Relaxed point defects in CoGa2Al (Cmcm)

Each is one defect in a periodic cell, named by the atoms that it adds and removes. Nearby atoms may have rearranged, and its site needn't be the most stable one. Unless it was free, the lattice is the bulk crystal's, which may come from another functional.

One Co vacancy (Al16Co15Ga32, net moment 1.3 μB), relaxed in r2SCAN:
63
Lattice="6.127 0 -8.0428 6.127 0 8.0428 -6.127 -9.0165 0" pbc="T T T"
Al 1.54 -4.968 -6.032
Co 4.568 -2.404 -6.032
Al 6.127 -0.547 -6.032
Ga -1.401 -7.72 -4.455
Ga 1.401 -7.72 -4.455
Ga 3.057 -3.276 -4.331
Ga 6.127 -3.247 -4.337
Ga 3.036 -5.784 -3.732
Ga 4.582 -1.226 -3.693
Ga 7.673 -1.226 -3.693
Ga 0 -5.688 -3.617
Al -3.064 -8.572 -2.011
Al 0 -8.581 -2.014
Al 3.064 -8.572 -2.011
Co -1.538 -6.625 -1.998
Co 1.538 -6.625 -1.998
Co 4.589 -6.625 -2.024
Al 1.555 -4.066 -1.973
Al 4.572 -4.066 -2.049
Al 7.682 -4.066 -2.049
Co 3.064 -2.115 -2.011
Co 6.127 -2.117 -2.003
Co 9.191 -2.115 -2.011
Ga 6.127 -5.688 -0.405
Ga -3.091 -5.784 -0.29
Ga 3.091 -5.784 -0.29
Ga 0 -5.744 -0.318
Ga 1.546 -1.226 -0.328
Ga 4.588 -1.246 -0.31
Ga 7.666 -1.246 -0.31
Ga 10.709 -1.226 -0.328
Ga -1.527 -7.774 0.324
Ga 1.527 -7.774 0.324
Ga 3.07 -3.276 0.31
Ga 9.184 -3.276 0.31
Ga 0 -3.247 0.316
Ga -4.726 -7.72 0.434
Ga 4.726 -7.72 0.434
Ga 6.127 -3.267 0.369
Co -3.055 -6.9 2.011
Co 0 -6.891 2.011
Co 3.055 -6.9 2.011
Al 4.587 -4.968 2.011
Al -1.528 -4.938 2.011
Al 1.528 -4.938 2.011
Co 1.559 -2.404 2.011
Co 4.572 -2.372 2.011
Co 7.682 -2.372 2.011
Al 3.044 -0.396 2.011
Al 6.127 -0.434 2.011
Al 9.21 -0.396 2.011
Ga -1.527 -7.774 3.697
Ga 1.527 -7.774 3.697
Ga 3.07 -3.276 3.711
Ga 6.127 -3.267 3.653
Ga 3.091 -5.784 4.311
Ga 0 -5.744 4.34
Ga 4.588 -1.246 4.332
Ga 7.666 -1.246 4.332
Al 0 -8.581 6.036
Co 1.538 -6.625 6.019
Co 6.127 -2.117 6.025
Al 4.572 -4.066 6.07

One Ga vacancy (Al16Co16Ga31), relaxed in r2SCAN:
63
Lattice="6.127 0 -8.0428 6.127 0 8.0428 -6.127 -9.0165 0" pbc="T T T"
Co 0 -6.933 -6.167
Al 1.452 -4.963 -5.959
Co 4.603 -2.379 -6.044
Al 6.127 -0.411 -6.035
Ga -1.329 -7.519 -4.267
Ga 1.329 -7.519 -4.267
Ga 3.089 -3.254 -4.339
Ga 6.127 -3.248 -4.341
Ga 3.024 -5.745 -3.669
Ga 4.611 -1.185 -3.712
Ga 7.643 -1.185 -3.712
Al 1.501 -4.152 -2.071
Al -3.074 -8.612 -2.025
Al 0 -8.551 -2.005
Al 3.074 -8.612 -2.025
Co 4.607 -6.649 -2.026
Al 4.606 -4.086 -2.017
Al 7.649 -4.086 -2.017
Co 3.075 -2.137 -2.028
Co 6.127 -2.113 -2.016
Co 9.18 -2.137 -2.028
Co -1.596 -6.674 -1.946
Co 1.596 -6.674 -1.946
Ga 0 -5.787 -0.358
Ga 6.127 -5.763 -0.331
Ga -3.104 -5.747 -0.303
Ga 3.104 -5.747 -0.303
Ga 1.53 -1.291 -0.342
Ga 10.724 -1.291 -0.342
Ga 4.592 -1.244 -0.32
Ga 7.662 -1.244 -0.32
Ga -4.588 -7.81 0.275
Ga -1.565 -7.76 0.345
Ga 1.565 -7.76 0.345
Ga 4.588 -7.81 0.275
Ga 0 -3.302 0.316
Ga 3.082 -3.273 0.327
Ga 6.127 -3.254 0.322
Ga 9.172 -3.273 0.327
Co -3.12 -6.885 2.027
Co 0 -6.89 2.012
Co 3.12 -6.885 2.027
Al -1.557 -4.945 2.02
Al 1.557 -4.945 2.02
Co 1.524 -2.379 1.998
Co 4.59 -2.372 2.021
Co 7.664 -2.372 2.021
Al 6.127 -0.419 2.01
Al 4.675 -4.963 2.084
Al 3.015 -0.399 2.061
Al 9.239 -0.399 2.061
Ga -1.568 -7.757 3.69
Ga 1.568 -7.757 3.69
Ga 3.038 -3.254 3.704
Ga 6.127 -3.342 3.706
Ga 0 -5.762 4.325
Ga 4.594 -1.264 4.315
Ga 7.66 -1.264 4.315
Ga 3.103 -5.745 4.374
Al 0 -8.617 5.992
Co 1.52 -6.649 6.017
Al 4.626 -4.152 5.972
Co 6.127 -2.178 5.99

One Al vacancy (Al15Co16Ga32, net moment 0.3 μB), relaxed in r2SCAN:
63
Lattice="6.127 0 -8.0428 6.127 0 8.0428 -6.127 -9.0165 0" pbc="T T T"
Co 0 -6.893 -6.032
Al 1.57 -4.957 -6.032
Co 4.599 -2.367 -6.032
Al 6.127 -0.418 -6.032
Ga -1.543 -7.768 -4.356
Ga 1.543 -7.768 -4.356
Ga 3.105 -3.281 -4.302
Ga 6.127 -3.235 -4.332
Ga 0 -5.753 -3.724
Ga 3.128 -5.818 -3.705
Ga 4.591 -1.226 -3.685
Ga 7.663 -1.226 -3.685
Al -3.064 -8.587 -2.011
Al 0 -8.595 -1.951
Al 3.064 -8.587 -2.011
Co -1.522 -6.64 -2.039
Co 1.522 -6.64 -2.039
Co 4.605 -6.64 -1.982
Al 1.53 -4.087 -2.044
Al 4.597 -4.087 -1.977
Al 7.657 -4.087 -1.977
Co 3.064 -2.124 -2.011
Co 6.127 -2.119 -1.987
Co 9.191 -2.124 -2.011
Ga -3 -5.818 -0.317
Ga 3 -5.818 -0.317
Ga 6.127 -5.753 -0.297
Ga 0 -5.746 -0.345
Ga 1.536 -1.226 -0.336
Ga 10.718 -1.226 -0.336
Ga 4.61 -1.261 -0.248
Ga 7.644 -1.261 -0.248
Ga -4.584 -7.768 0.335
Ga 4.584 -7.768 0.335
Ga 3.022 -3.281 0.28
Ga 9.232 -3.281 0.28
Ga 0 -3.235 0.31
Ga -1.418 -7.828 0.412
Ga 1.418 -7.828 0.412
Ga 6.127 -3.252 0.39
Co -3.025 -6.895 2.011
Co 3.025 -6.895 2.011
Co 0 -6.687 2.011
Al 4.557 -4.957 2.011
Al -1.554 -4.874 2.011
Al 1.554 -4.874 2.011
Co 4.494 -2.495 2.011
Co 7.76 -2.495 2.011
Co 1.529 -2.367 2.011
Al 3.126 -0.438 2.011
Al 9.128 -0.438 2.011
Ga -1.418 -7.828 3.61
Ga 1.418 -7.828 3.61
Ga 6.127 -3.252 3.631
Ga 3.022 -3.281 3.741
Ga 3 -5.818 4.338
Ga 4.61 -1.261 4.269
Ga 7.644 -1.261 4.269
Ga 0 -5.746 4.366
Al 0 -8.595 5.972
Al 4.597 -4.087 5.998
Co 6.127 -2.119 6.008
Co 1.522 -6.64 6.061
